Relaxed structures: amorphous SiO2/HfO2 with an oxide layer of 75% Ba and 25% Tl

Each slab has the added oxide between SiO2 below and HfO2 above. Learned potentials melted, quenched and relaxed it. DFT then relaxed only its middle, for up to 12 steps.

A slab (Ba6Hf24O103Si24Tl2), relaxed in r2SCAN:
159
Lattice="10.5 0 0 0 10.5 0 0 0 30" pbc="T T F"
O 7.792 6.409 5.499
O 9.318 0.576 5.612
O 5.131 6.697 5.607
O 0.735 9.336 5.636
O 4.4 3.028 5.689
O 6.5 4.325 5.652
O 9.634 3.344 5.782
O 7.236 1.981 5.937
O 1.735 3.892 5.874
O 2.828 7.731 5.896
O 10.344 5.91 5.99
Si 6.416 5.857 6.073
Si 8.843 1.992 6.272
Si 5.953 2.95 6.254
O 9.013 8.357 6.252
Si 9.833 9.723 6.349
Si 0.259 4.372 6.393
Si 9.035 6.769 6.454
Si 2.049 9.017 6.494
Si 3.193 3.701 6.602
O 2.794 10.474 6.601
Si 3.943 6.858 6.709
O 3.531 5.275 7.083
O 3.059 2.506 7.724
O 6.294 5.914 7.703
O 9.304 1.963 7.841
O 5.747 2.725 7.843
O 4.352 7.884 7.946
O 9.842 10.011 7.949
Si 2.815 0.906 7.954
O 0.318 4.396 8.02
O 8.743 6.346 8.027
O 1.593 8.544 7.976
O 1.346 0.961 8.645
Si 10.226 0.905 8.675
O 3.918 0.04 8.839
Si 7.461 5.685 8.805
O 7.516 4.09 9.122
Si 4.205 8.929 9.189
Si 6.212 3.101 9.326
O 2.713 4.848 9.393
Si 1.061 4.925 9.402
O 0.883 6.557 9.548
Si 1.445 8.063 9.51
O 5.649 8.975 9.88
O 4.943 3.784 10.058
O 2.945 8.397 10.101
O 9.794 1.057 10.234
O 6.564 1.806 10.195
O 7.364 6.337 10.263
Si 3.919 4.98 10.442
O 0.391 8.952 10.356
O 0.537 4.039 10.593
O 4.83 6.295 10.598
O 8.214 8.912 10.6
Si 6.675 9.028 11.123
Si 9.635 8.784 11.371
Si 6.23 6.314 11.475
Ba 2.439 2.234 11.731
Si 6.529 1.47 11.812
Si 9.574 1.118 11.861
O 3.255 4.729 11.88
O 6.424 10.359 11.964
O 6.351 7.799 12.127
O 8.111 1.795 12.223
Ba 9.142 4.415 12.21
O 9.824 7.445 12.23
O 9.639 10.06 12.401
O 6.528 5.16 12.5
O 0.143 1.931 12.688
O 5.41 2.179 12.654
O 1.123 5.785 13.088
Si 2.582 5.101 13.361
Si 0.013 6.879 13.65
O 2.509 3.602 13.947
O 3.577 6.029 14.189
O 9.341 6.013 14.299
Ba 5.263 4.038 14.49
O 0.694 8.009 14.538
Ba 10.408 10.272 15.287
Tl 0.414 3.399 15.7
Tl 3.536 1.315 16.194
Ba 2.554 7.166 16.229
Ba 7.864 6.666 16.295
O 2.113 10.037 16.661
O 9.017 4.488 16.804
O 8.857 9.126 16.828
O 5.629 5.077 16.935
O 1.783 4.858 17.019
O 0.718 8.104 18.429
O 3.932 0.569 18.493
O 0.07 0.151 18.601
O 7.122 0.298 18.588
O 0.24 2.857 18.596
O 7.166 2.965 18.585
Hf 8.976 4.064 18.646
O 6.921 8.265 18.606
O 3.775 8.444 18.586
Hf 1.96 9.778 18.618
O 3.731 3.424 18.723
Hf 5.648 4.36 18.701
Hf 8.792 9.572 18.687
Hf 1.753 4.281 18.847
O 7.594 5.501 19.122
Hf 5.432 9.788 19.066
O 10.395 5.355 19.393
O 2.274 5.977 19.828
O 5.238 5.982 19.903
Hf 0.43 7.121 20.081
O 2.018 0.66 20.171
Hf 0.149 1.572 20.182
Hf 7.223 1.714 20.208
Hf 3.732 1.914 20.159
Hf 7.052 7.068 20.151
Hf 3.709 7.255 20.217
O 8.999 8.046 20.325
O 8.89 0.491 20.412
O 5.439 0.61 20.542
O 8.951 3.041 20.626
O 5.513 3.14 20.646
O 1.97 3.119 20.67
O 2.005 8.443 20.672
O 5.457 8.445 20.689
O 0.229 1.968 22.305
O 3.726 1.969 22.305
O 7.227 1.97 22.306
O 0.229 7.22 22.297
O 3.729 7.221 22.297
O 7.23 7.221 22.298
O 0.229 4.495 22.495
O 3.726 4.495 22.492
O 7.228 4.497 22.494
O 0.228 9.747 22.494
O 3.734 9.748 22.494
O 7.232 9.749 22.491
Hf 1.977 3.378 22.787
Hf 5.476 3.381 22.784
Hf 8.977 3.38 22.786
Hf 1.981 8.632 22.777
Hf 5.482 8.632 22.778
Hf 8.979 8.632 22.78
Hf 0.229 0.715 23.889
Hf 3.731 0.716 23.888
Hf 7.231 0.716 23.888
Hf 0.23 5.968 23.882
Hf 3.728 5.968 23.88
Hf 7.229 5.968 23.882
O 1.977 7.261 24.25
O 1.976 2.008 24.263
O 5.474 2.013 24.261
O 8.981 2.011 24.261
O 1.979 4.818 24.312
O 5.476 4.823 24.306
O 8.978 4.821 24.309
O 5.479 7.263 24.252
O 8.982 7.261 24.254
O 1.982 10.066 24.308
O 5.484 10.069 24.31
O 8.977 10.067 24.312

A slab (Ba6Hf24O103Si24Tl2), relaxed in r2SCAN:
159
Lattice="10.5 0 0 0 10.5 0 0 0 30" pbc="T T F"
O 3.676 7.601 5.448
O 3.082 10.198 5.581
O 2.122 2.226 5.744
O 2.661 4.949 5.738
O 5.307 5.463 5.663
O 0.123 4.007 5.939
Si 3.829 6.07 6.045
O 5.762 9.239 5.954
Si 4.127 9.036 6.127
O 0.396 0.261 6.172
O 7.866 4.524 6.196
O 7.292 7.121 6.188
Si 1.979 0.696 6.32
O 8.884 2.026 6.297
Si 1.704 3.715 6.301
O 8.358 9.813 6.251
Si 6.698 5.622 6.543
Si 9.169 3.607 6.621
Si 7.172 8.71 6.62
Si 9.377 0.523 6.75
O 3.804 6.419 7.627
O 4.008 9.13 7.743
O 2.336 0.606 7.915
O 1.901 3.538 7.903
O 6.119 5.39 8.095
O 9.402 3.874 8.207
O 7.287 8.563 8.254
O 9.405 0.626 8.377
O 8.967 6.445 8.49
Tl 6.292 2.086 8.582
Si 3.455 10.267 8.739
Si 4.685 5.792 8.819
Si 9.754 5.168 9.111
O 0.86 5.498 9.164
Si 8.414 7.812 9.165
O 4.608 0.813 9.261
Si 2.09 4.377 9.285
O 3.734 4.595 9.318
O 9.551 8.867 9.613
Si 9.565 10.485 9.831
O 2.616 9.452 9.887
O 4.84 6.833 10.047
O 0.436 0.432 10.529
O 7.707 7.28 10.53
O 8.266 0.56 10.611
O 9.339 4.705 10.601
O 1.96 3.816 10.806
Si 1.85 10.235 11.081
O 2.817 1.072 11.303
O 5.862 1.15 11.512
Si 4.571 6.92 11.653
Si 7.444 1.32 11.792
O 7.755 2.921 11.765
Si 4.291 1.405 11.925
O 3.516 5.71 12.034
O 4.252 3.048 12.079
Si 2.958 4.108 12.098
Si 8.815 4.184 12.065
Si 7.521 6.982 12.102
O 4.135 8.389 12.214
O 5.964 6.661 12.416
O 1.478 9.494 12.414
O 8.162 5.594 12.635
O 8.131 8.252 12.906
O 7.896 0.522 13.141
O 9.749 3.711 13.228
O 4.177 0.481 13.292
Ba 0.661 1.64 13.378
O 2.242 3.875 13.472
Si 4.433 9.362 13.578
Ba 1.63 7.291 13.816
O 6.03 9.349 13.916
Si 7.651 9.515 13.856
O 3.613 8.754 14.78
Ba 4.365 3.726 15.225
O 8.321 9.562 15.273
O 3.048 5.913 15.642
O 1.164 1.336 15.711
Ba 8.48 4.954 15.767
O 0.15 6.432 15.831
Tl 5.098 7.085 16.01
Ba 6.704 0.76 16.606
O 6.521 3.387 16.597
O 10.457 3.595 16.746
Si 1.161 2.462 16.788
O 2.505 3.446 16.825
Hf 1.545 5.552 16.84
Ba 9.921 8.611 17.57
O 1.804 7.083 18.116
O 7.793 7.257 18.312
O 1.128 2.034 18.379
O 4.72 2.139 18.422
O 8.284 2.134 18.441
O 7.823 10.005 18.443
O 4.668 4.661 18.527
O 8.301 4.665 18.509
O 4.763 7.389 18.483
O 1.522 9.838 18.511
O 4.783 9.894 18.521
Hf 6.486 3.416 18.701
O 1.247 4.624 18.75
Hf 3.09 3.347 18.95
Hf 3.066 8.632 18.934
Hf 9.894 3.382 18.95
Hf 6.441 8.553 19.041
O 10.034 7.107 19.871
Hf 8.263 0.725 20.048
Hf 8.249 6.105 19.998
Hf 1.161 0.593 20.057
Hf 4.755 0.794 20.059
Hf 4.748 5.998 20.098
Hf 1.212 6.126 20.134
O 6.492 1.913 20.171
O 2.938 1.859 20.257
O 10.015 1.929 20.305
O 6.474 4.666 20.419
O 2.978 7.208 20.386
O 3.072 4.635 20.549
O 6.465 7.19 20.501
O 9.96 9.954 20.488
O 9.934 4.661 20.556
O 3.042 9.869 20.558
O 6.46 9.909 20.589
O 1.235 0.553 22.198
O 4.735 0.555 22.192
O 8.226 0.555 22.194
O 1.237 5.804 22.202
O 4.739 5.807 22.204
O 8.229 5.805 22.206
O 1.24 3.275 22.391
O 4.736 3.278 22.396
O 8.235 3.279 22.394
O 1.238 8.525 22.393
O 4.741 8.525 22.396
O 8.237 8.525 22.393
Hf 2.988 4.392 22.684
Hf 6.486 4.395 22.687
Hf 9.988 4.392 22.683
Hf 2.99 9.639 22.677
Hf 6.488 9.641 22.677
Hf 9.987 9.64 22.679
Hf 1.237 1.803 23.781
Hf 4.736 1.801 23.78
Hf 8.234 1.804 23.78
Hf 1.239 7.055 23.785
Hf 4.74 7.054 23.79
Hf 8.237 7.056 23.789
O 2.99 0.505 24.15
O 6.483 0.508 24.152
O 9.98 0.508 24.15
O 2.985 2.947 24.21
O 9.988 2.948 24.203
O 6.486 2.95 24.21
O 2.988 5.758 24.159
O 6.485 5.758 24.168
O 9.989 5.758 24.157
O 2.989 8.2 24.208
O 6.49 8.203 24.212
O 9.988 8.201 24.208

A slab (Ba6Hf24O103Si24Tl2), relaxed in r2SCAN:
159
Lattice="10.5 0 0 0 10.5 0 0 0 30" pbc="T T F"
O 2.317 4.683 5.41
O 4.77 3.497 5.603
O 10.159 4.002 5.572
O 4.715 6.122 5.68
O 7.372 3.883 5.962
Si 3.841 4.795 6.002
O 1.594 2.268 6.183
Si 1.159 3.825 6.198
O 6.919 7.622 6.214
O 6.469 1.469 6.435
Si 6.066 3.047 6.486
Si 8.874 3.632 6.524
O 2.811 0.039 6.556
O 8.157 9.908 6.556
Si 5.41 7.195 6.69
O 8.982 2.022 6.817
O 4.389 8.449 6.758
O 9.612 7.793 6.97
Si 7.846 0.887 7.113
Si 8.081 8.376 7.098
Si 2.26 1.358 7.332
Si 3.17 9.232 7.449
O 3.602 4.779 7.601
O 1.856 8.238 7.616
O 1.033 4.197 7.785
O 8.996 4.578 7.846
O 3.384 2.216 8.144
O 5.712 3.369 8.058
Si 0.318 7.854 8.091
O 5.585 6.609 8.205
O 1.217 0.791 8.435
Si 4.162 3.597 8.543
O 7.768 0.681 8.698
Si 10.361 4.846 8.699
O 7.567 8.204 8.657
O 3.718 9.927 8.825
O 0.245 6.421 8.865
O 10.392 9.069 9.067
Si 6.429 7.337 9.395
Si 0.451 0.036 9.686
O 4.106 3.939 10.098
Si 8.098 1.13 10.171
O 10.377 4.223 10.165
O 5.448 8.316 10.199
Si 4.037 9.169 10.274
O 9.55 0.506 10.366
O 8.205 2.728 10.389
O 7.215 6.317 10.369
O 1.32 0.414 11.034
O 2.933 8.261 10.954
O 7.038 0.521 11.205
Si 9.359 3.518 11.219
O 4.411 10.411 11.256
Si 4.641 3.792 11.62
Tl 1.519 6.412 11.724
Si 7.242 5.629 11.842
O 5.191 2.298 11.942
O 5.923 4.713 11.912
Si 5.599 0.717 11.971
O 8.585 4.699 12.015
O 10.233 2.506 12.099
Si 0.884 1.32 12.382
O 3.448 4.304 12.57
O 2.212 2.094 12.858
O 7.215 6.77 12.971
O 5.834 0.174 13.439
O 0.307 0.417 13.563
Ba 4.051 8.751 13.703
Ba 8.42 9.487 13.745
Si 2.619 3.421 13.757
O 1.383 4.29 14.277
Ba 6.247 2.585 14.665
Si 7.034 6.442 14.662
O 3.691 3.066 14.889
O 7.115 4.863 14.853
O 10.423 8.648 14.91
O 5.735 7.316 15.067
O 8.373 7.108 15.267
O 2.817 10.139 15.292
O 8.569 1.464 15.456
Hf 0.936 10.306 15.533
Ba 9.744 3.85 15.824
Tl 2.716 5.748 16.009
O 6.309 0.739 16.614
O 8.34 9.559 16.561
Si 7.933 0.648 16.708
Hf 9.61 7.832 16.694
O 0.937 1.336 16.96
Ba 3.743 1.597 17.015
O 0.177 6.071 16.96
O 0.782 9.029 17.121
Ba 6.001 8.591 17.474
O 8.564 1.111 18.157
O 8.073 7.255 18.157
O 2.307 4.205 18.281
O 10.259 3.653 18.561
O 2.422 7.117 18.632
O 7.347 3.805 18.654
O 3.097 10.298 18.727
Hf 0.791 5.633 18.83
Hf 0.41 1.684 18.925
Hf 1.367 9.016 19.015
O 10.421 7.591 19.267
O 6.113 0.157 19.519
O 10.431 10.3 19.501
O 4.506 2.497 19.594
O 4.908 8.381 19.947
Hf 8.131 0.404 20.04
Hf 6.013 3.767 20.02
O 4.556 5.208 20.004
Hf 2.971 3.7 20.053
Hf 8.85 3.756 20.072
Hf 8.576 7.125 20.055
Hf 4.335 10.268 20.244
O 9.854 5.466 20.278
Hf 3.568 6.981 20.256
O 9.579 1.947 20.43
O 1.834 2.078 20.392
O 7.832 8.936 20.608
O 7.157 2.19 20.742
O 7.32 5.38 20.694
O 2.021 5.465 20.675
O 2.416 8.822 20.755
O 3.36 0.196 22.301
O 8.612 0.189 22.309
O 3.358 3.697 22.305
O 8.609 3.694 22.309
O 3.354 7.205 22.303
O 8.606 7.194 22.308
O 0.835 0.197 22.496
O 6.086 0.195 22.502
O 0.833 3.697 22.497
O 6.086 3.696 22.503
O 0.83 7.198 22.497
O 6.081 7.196 22.5
Hf 1.951 1.947 22.786
Hf 7.201 1.945 22.795
Hf 1.947 5.449 22.788
Hf 7.198 5.447 22.793
Hf 1.95 8.947 22.785
Hf 7.199 8.945 22.793
Hf 4.614 0.194 23.887
Hf 9.868 0.193 23.889
Hf 4.614 3.695 23.89
Hf 9.866 3.694 23.89
Hf 4.611 7.197 23.888
Hf 9.864 7.196 23.889
O 0.515 1.944 24.31
O 3.322 1.948 24.258
O 5.762 1.945 24.315
O 8.575 1.947 24.264
O 0.512 5.446 24.312
O 5.759 5.446 24.316
O 8.572 5.447 24.263
O 3.318 5.451 24.259
O 0.514 8.946 24.312
O 5.762 8.944 24.315
O 8.572 8.945 24.265
O 3.321 8.952 24.259

A slab (Ba6Hf24O103Si24Tl2), relaxed in r2SCAN:
159
Lattice="10.5 0 0 0 10.5 0 0 0 30" pbc="T T F"
O 1.498 8.148 5.37
O 4.139 8.991 5.5
O 9.318 9.075 5.472
O 6.758 9.815 5.74
O 3.448 6.298 5.79
Si 2.994 7.885 5.973
Si 0.307 8.926 6.161
O 0.81 10.486 6.265
Si 5.265 9.789 6.426
Si 8.231 9.89 6.398
O 5.073 0.924 6.601
O 8.931 0.849 6.79
O 4.364 3.748 6.831
O 0.397 2.699 7.043
Si 3.603 5.219 7.051
Si 0.012 1.104 7.153
Si 4.455 2.186 7.438
O 2.082 4.79 7.481
O 2.952 1.601 7.636
O 2.825 8.132 7.581
O 10.45 8.149 7.58
O 5.263 8.869 7.803
O 8.076 9.159 7.831
Si 1.056 3.74 8.151
O 4.382 6.175 8.159
O 8.307 6.559 8.251
Si 4.171 7.804 8.439
Si 9.045 8.014 8.409
O 0.596 0.721 8.651
O 5.297 2.321 8.836
Si 2.056 1.378 8.969
O 6.665 4.502 8.952
O 10.365 4.466 8.958
O 1.837 2.943 9.343
Si 7.552 5.763 9.474
Si 6.014 3.398 9.92
O 3.84 8.139 9.952
O 9.354 8.258 9.974
O 6.514 6.725 10.216
O 2.616 0.6 10.251
Si 9.909 4.201 10.475
O 6.85 9.078 10.496
O 9.834 2.594 10.645
O 8.558 5.085 10.583
Ba 5.209 0.342 10.846
O 6.97 2.43 10.832
Si 8.372 9.057 11.005
O 8.979 0.04 11.124
O 5.126 4.159 11.055
O 0.502 4.808 11.533
Si 3.551 8.034 11.55
Si 9.723 1.353 11.69
Si 6.488 7.575 11.655
Si 2.207 0.271 11.87
O 2.392 9.121 11.886
O 3.104 6.579 12.023
O 0.696 0.833 12.132
O 5.054 8.375 12.131
O 7.99 8.068 12.274
Si 7.149 2.227 12.536
Si 5.582 4.73 12.559
O 6.238 6.197 12.586
O 3.305 0.857 12.806
O 8.746 1.971 12.824
O 6.321 0.965 12.954
O 6.661 3.657 13.149
Si 0.458 4.819 13.134
O 4.27 4.782 13.512
Si 3.24 6.052 13.592
O 9.776 4.272 13.872
O 1.738 5.394 13.853
O 3.531 7.18 14.636
Tl 8.183 10.142 14.882
Ba 4.337 10.08 15.008
O 6.431 0.575 16.136
Ba 8.353 4.257 16.084
O 9.015 6.746 16.068
Tl 4.442 2.819 16.493
Ba 0.869 1.115 16.737
Ba 1.341 6.924 16.652
Ba 5.268 6.496 16.77
O 7.225 8.633 16.896
O 2.775 9.68 16.928
O 9.884 9.123 16.992
O 3.145 4.851 17.109
Si 8.711 7.955 17.065
O 6.158 4.09 17.211
O 10.211 3.317 17.364
Hf 6.655 10.474 17.981
O 8.91 7.499 18.628
O 4.38 7.923 18.581
O 6.996 1.849 18.711
O 4.823 0.108 18.808
O 1.217 5.541 18.911
O 1.33 8.148 18.906
Hf 3.08 9.373 18.931
O 1.098 0.173 18.957
Hf 3.072 4.45 19.047
O 8.292 4.839 19.013
O 8.44 10.358 18.957
O 4.93 5.452 19.12
Hf 10.251 4.087 19.191
O 4.436 2.921 19.332
Hf 6.389 3.953 19.314
Hf 10.084 9.2 19.318
O 1.67 2.975 19.446
O 9.802 2.483 20.31
O 6.684 7.785 20.283
Hf 8.273 6.557 20.448
Hf 4.984 1.332 20.497
Hf 8.134 1.291 20.482
Hf 1.13 1.384 20.532
Hf 4.888 6.98 20.454
Hf 1.352 6.839 20.552
O 3.081 8.058 20.738
O 3.045 0.45 20.783
O 10.027 7.864 20.814
O 6.59 2.665 20.928
O 10.1 5.319 20.949
O 2.974 5.41 20.898
O 6.523 0.072 20.971
O 10.029 0.06 20.98
O 6.605 5.332 20.97
O 1.299 1.27 22.61
O 4.784 1.263 22.604
O 8.304 1.265 22.609
O 1.301 6.52 22.604
O 4.801 6.516 22.608
O 8.282 6.519 22.609
O 1.294 3.997 22.807
O 4.793 3.987 22.791
O 8.289 3.992 22.797
O 1.299 9.243 22.797
O 4.797 9.239 22.799
O 8.301 9.243 22.807
Hf 3.047 5.11 23.088
Hf 6.539 5.112 23.092
Hf 10.042 5.108 23.09
Hf 3.048 10.36 23.09
Hf 6.547 10.354 23.088
Hf 10.051 10.361 23.096
Hf 1.295 2.524 24.193
Hf 4.791 2.523 24.185
Hf 8.292 2.526 24.188
Hf 1.299 7.776 24.187
Hf 4.796 7.772 24.192
Hf 8.296 7.772 24.193
O 3.043 1.232 24.565
O 6.542 1.232 24.552
O 10.049 1.234 24.567
O 3.049 3.674 24.616
O 6.539 3.672 24.616
O 10.037 3.673 24.615
O 3.049 6.483 24.559
O 6.542 6.48 24.57
O 10.044 6.482 24.556
O 3.046 8.925 24.617
O 6.546 8.922 24.619
O 10.051 8.922 24.619

A slab (Ba6Hf24O103Si24Tl2), relaxed in r2SCAN:
159
Lattice="10.5 0 0 0 10.5 0 0 0 30" pbc="T T F"
O 9.98 6.447 5.378
O 8.835 9.25 5.399
O 1.002 4.284 5.725
O 8.344 1.584 5.806
Si 9.176 7.733 6.017
O 3.7 4.014 6.142
O 8.813 4.104 6.12
O 4.013 0.08 6.18
O 2.123 1.965 6.245
Si 10.143 5.045 6.219
O 7.734 7.048 6.209
O 5.351 8.254 6.173
Si 8.335 0.041 6.328
O 6.27 3.27 6.39
Si 7.845 2.907 6.641
Si 2.203 3.553 6.55
O 1.362 9.98 6.604
O 6.756 10.362 6.667
Si 2.582 0.539 6.832
O 5.545 5.747 6.76
Si 5.262 9.753 6.796
Si 6.294 7.138 6.89
Si 5.084 4.227 6.958
O 10.095 8.07 7.314
O 9.394 0.018 7.583
Si 0.196 9.522 7.669
O 10.331 5.324 7.821
O 1.98 3.914 8.138
O 7.871 2.614 8.256
O 2.798 0.661 8.432
O 6.611 7.559 8.437
O 4.989 9.603 8.383
O 4.756 4.007 8.528
Si 0.583 4.335 8.868
O 10.26 2.956 9.041
O 0.914 9.46 9.118
Si 5.711 8.562 9.391
Si 8.746 3.003 9.548
Si 2.037 0.069 9.752
Si 4.464 3.44 10.046
O 4.675 7.596 10.165
O 0.986 4.846 10.307
O 3.574 2.197 10.391
O 8.551 4.413 10.378
O 6.399 9.51 10.541
O 8.345 1.88 10.643
O 3.006 9.529 10.552
O 1.175 0.882 10.816
O 5.933 3.08 10.786
O 3.768 4.758 10.803
O 2.224 6.901 10.81
Si 3.345 8.027 10.982
Si 2.269 5.31 11.165
Tl 9.756 9.928 11.158
Si 7.101 2.345 11.612
Si 8.546 4.74 12.006
Si 6.267 9.939 12.114
O 7.792 6.166 12.21
O 6.879 0.938 12.39
O 3.636 7.996 12.577
Ba 2.594 2.004 12.655
O 7.658 3.481 12.657
O 10.01 4.658 12.652
O 2.042 4.799 12.684
O 4.811 10.216 12.775
O 7.029 8.772 12.916
Si 7.688 7.311 13.399
Si 3.74 9.28 13.617
O 9.213 7.835 13.671
Si 0.617 5.012 13.875
O 2.432 10.146 13.897
O 1.239 6.635 14.01
Ba 4.252 5.966 14.236
O 6.787 6.803 14.601
O 1.095 3.67 14.724
Si 10.349 7.222 14.722
O 4.342 8.582 14.939
O 9.864 5.665 14.967
Ba 10.231 0.544 15.301
O 3.845 3.823 15.631
O 0.085 8.429 15.725
Ba 6.617 9.153 16.229
Ba 6.296 2.948 16.258
Hf 2.153 3.463 16.533
Ba 2.428 9.237 16.51
O 8.236 0.984 16.662
O 1.54 1.501 16.727
O 5.201 0.671 16.913
O 1.211 5.07 17.235
Tl 8.623 6.048 17.577
O 6.254 4.727 18.289
O 6.386 7.666 18.393
O 10.337 10.384 18.414
O 3.152 2.519 18.478
O 0.066 7.536 18.524
O 3.263 7.632 18.511
Hf 8.631 1.158 18.602
O 10.236 2.496 18.576
O 3.402 5.102 18.626
O 6.718 2.089 18.698
O 3.075 10.409 18.659
Hf 4.782 1.073 18.776
Hf 1.64 6.282 18.789
Hf 1.407 1.103 18.912
Hf 5.033 6.179 19.01
O 8.163 9.941 19.524
O 8.499 4.723 19.886
O 5.176 9.983 19.948
Hf 6.743 3.659 20.047
Hf 10.195 8.824 19.963
O 1.319 4.806 20.123
Hf 6.773 8.64 20.132
Hf 3.184 8.931 20.142
Hf 3.259 3.723 20.158
Hf 10.113 3.668 20.208
O 1.386 10.02 20.346
O 4.862 2.317 20.523
O 5.066 4.844 20.542
O 8.526 2.222 20.572
O 1.534 2.294 20.579
O 1.604 7.516 20.587
O 4.953 7.508 20.619
O 8.522 7.654 20.619
O 3.232 3.441 22.237
O 6.737 3.445 22.24
O 10.234 3.442 22.234
O 3.247 8.694 22.245
O 6.743 8.696 22.25
O 10.238 8.691 22.247
O 3.238 0.918 22.435
O 6.739 0.922 22.441
O 10.239 0.917 22.428
O 3.238 6.171 22.432
O 6.738 6.172 22.439
O 10.239 6.17 22.433
Hf 1.487 2.036 22.719
Hf 4.987 2.037 22.726
Hf 8.49 2.037 22.722
Hf 1.489 7.287 22.727
Hf 4.99 7.288 22.732
Hf 8.49 7.29 22.732
Hf 3.235 4.701 23.819
Hf 6.737 4.702 23.824
Hf 10.236 4.7 23.817
Hf 3.24 9.953 23.826
Hf 6.74 9.954 23.831
Hf 10.241 9.955 23.825
O 1.487 0.604 24.25
O 1.485 3.411 24.188
O 4.986 3.411 24.193
O 8.487 3.413 24.191
O 1.487 5.851 24.248
O 1.492 8.662 24.196
O 4.99 8.664 24.201
O 8.49 8.663 24.204
O 4.987 0.604 24.255
O 8.493 0.605 24.252
O 4.984 5.85 24.255
O 8.489 5.852 24.252

A slab (Ba6Hf24O103Si24Tl2), relaxed in r2SCAN:
159
Lattice="10.5 0 0 0 10.5 0 0 0 30" pbc="T T F"
O 6.786 10.088 5.427
O 9.535 0.22 5.632
O 4.285 0.281 5.62
O 1.712 0.873 5.555
O 4.627 8.132 5.686
O 4.343 5.45 5.934
O 7.779 2.079 5.986
O 3.583 2.873 5.979
O 2.183 6.984 6.002
Si 5.308 9.598 6.037
Si 8.001 0.454 6.165
Si 3.167 1.306 6.188
O 9.868 6.897 6.311
Si 0.483 0.132 6.367
Si 3.774 6.914 6.398
O 8.024 4.979 6.578
O 0.832 9.074 6.64
Si 4.42 4.039 6.762
Si 0.841 7.464 6.789
Si 7.532 3.424 6.91
O 5.934 3.531 6.968
Si 8.569 6.41 7.201
O 7.524 7.674 7.442
O 5.565 9.463 7.635
O 7.997 10.326 7.694
O 0.487 0.898 7.814
O 3.092 1.121 7.793
O 3.866 6.94 8.042
Si 7.041 9.083 8.196
O 8.294 2.97 8.261
O 3.903 4.361 8.276
O 1.005 6.893 8.313
O 9.058 6.115 8.711
Si 1.804 0.98 8.758
Si 3.947 5.738 9.149
Si 10.282 6.928 9.439
O 1.873 9.998 9.472
O 5.489 6.021 9.649
O 6.859 8.999 9.798
Si 8.113 2.912 9.861
O 9.697 8.4 9.91
O 1.857 2.055 9.971
O 4.263 9.156 10.149
O 7.35 4.242 10.325
O 7.187 1.696 10.353
O 4.803 2.703 10.46
O 3.178 5.134 10.457
O 9.489 2.773 10.719
Si 2.793 9.5 10.703
Si 6.377 5.394 10.835
O 0.38 6.298 10.805
Si 5.675 9.257 10.895
Si 4.048 3.945 11.225
O 9.662 0.208 11.268
O 2.356 8.072 11.32
Si 5.899 1.817 11.363
O 7.457 6.426 11.414
Si 9.526 9.111 11.391
O 5.664 0.212 11.575
Si 2.185 1.812 11.564
O 2.804 0.306 11.729
Si 9.77 1.684 11.939
O 5.251 4.845 11.918
Si 1.153 7.197 12.002
O 3.025 3.098 12.166
O 5.75 8.211 12.158
O 8.145 8.849 12.198
O 0.819 1.922 12.393
O 0.116 8.428 12.361
Si 7.203 7.554 12.573
O 5.986 2.403 12.825
Ba 9.493 4.88 13.148
O 9.021 2.071 13.285
O 1.335 6.277 13.252
O 7.496 6.829 13.926
Ba 7.067 0.354 14.168
O 10.241 0.019 14.841
Ba 4.41 3.559 14.798
Tl 1.474 8.645 15.017
O 2.019 2.359 15.127
Hf 0.098 2.08 15.178
O 9.967 3.965 15.356
O 7.758 9.146 16.003
O 5.265 1.431 16.136
O 8.163 1.381 16.328
Ba 8.018 6.757 16.453
Hf 9.355 10.084 16.604
O 5.406 4.761 16.857
O 10.401 8.353 16.939
Ba 2.878 0.93 17.059
O 0.206 1.38 17.066
Hf 6.645 1.462 17.498
Ba 0.485 4.755 17.771
Tl 5.19 8.539 17.943
O 6.787 10.356 18.602
O 1.825 2.775 18.686
O 6.752 3.058 18.724
Hf 5.76 4.837 18.731
O 6.636 6.631 18.718
O 1.711 6.87 18.687
O 9.481 10.163 18.698
O 9.399 6.571 18.892
O 1.582 10.064 18.903
O 9.563 3.143 19.142
Hf 0.2 8.277 19.056
Hf 0.175 1.41 19.204
O 4.024 4.812 19.722
O 3.869 1.253 19.808
O 3.923 8.343 20.023
Hf 2.848 3.033 20.322
Hf 2.745 6.608 20.314
Hf 7.965 6.835 20.316
Hf 7.974 10.109 20.314
Hf 8.028 2.883 20.408
Hf 2.924 10.058 20.391
O 9.269 8.456 20.522
O 9.271 1.204 20.665
O 7.123 4.844 20.677
O 1.689 4.823 20.823
O 1.479 8.268 20.846
O 6.781 8.41 20.823
O 6.792 1.342 20.874
O 1.506 1.411 20.863
O 2.73 3.1 22.473
O 7.981 3.096 22.469
O 2.73 6.598 22.472
O 7.979 6.595 22.47
O 2.73 10.097 22.472
O 7.979 10.094 22.47
O 0.202 3.096 22.669
O 5.452 3.095 22.667
O 0.202 6.597 22.667
O 5.451 6.595 22.665
O 0.202 10.098 22.668
O 5.451 10.096 22.666
Hf 1.314 1.347 22.956
Hf 6.564 1.345 22.952
Hf 1.315 4.849 22.956
Hf 6.565 4.846 22.952
Hf 1.316 8.348 22.955
Hf 6.564 8.346 22.953
Hf 3.979 3.096 24.057
Hf 9.227 3.095 24.056
Hf 3.978 6.595 24.056
Hf 9.227 6.595 24.055
Hf 3.978 10.095 24.057
Hf 9.228 10.095 24.057
O 2.681 1.349 24.43
O 7.93 1.348 24.427
O 7.931 4.847 24.428
O 2.681 4.852 24.432
O 2.681 8.348 24.431
O 7.93 8.346 24.428
O 5.123 1.345 24.478
O 10.373 1.345 24.48
O 5.123 4.844 24.478
O 10.371 4.846 24.478
O 5.124 8.345 24.476
O 10.373 8.346 24.48
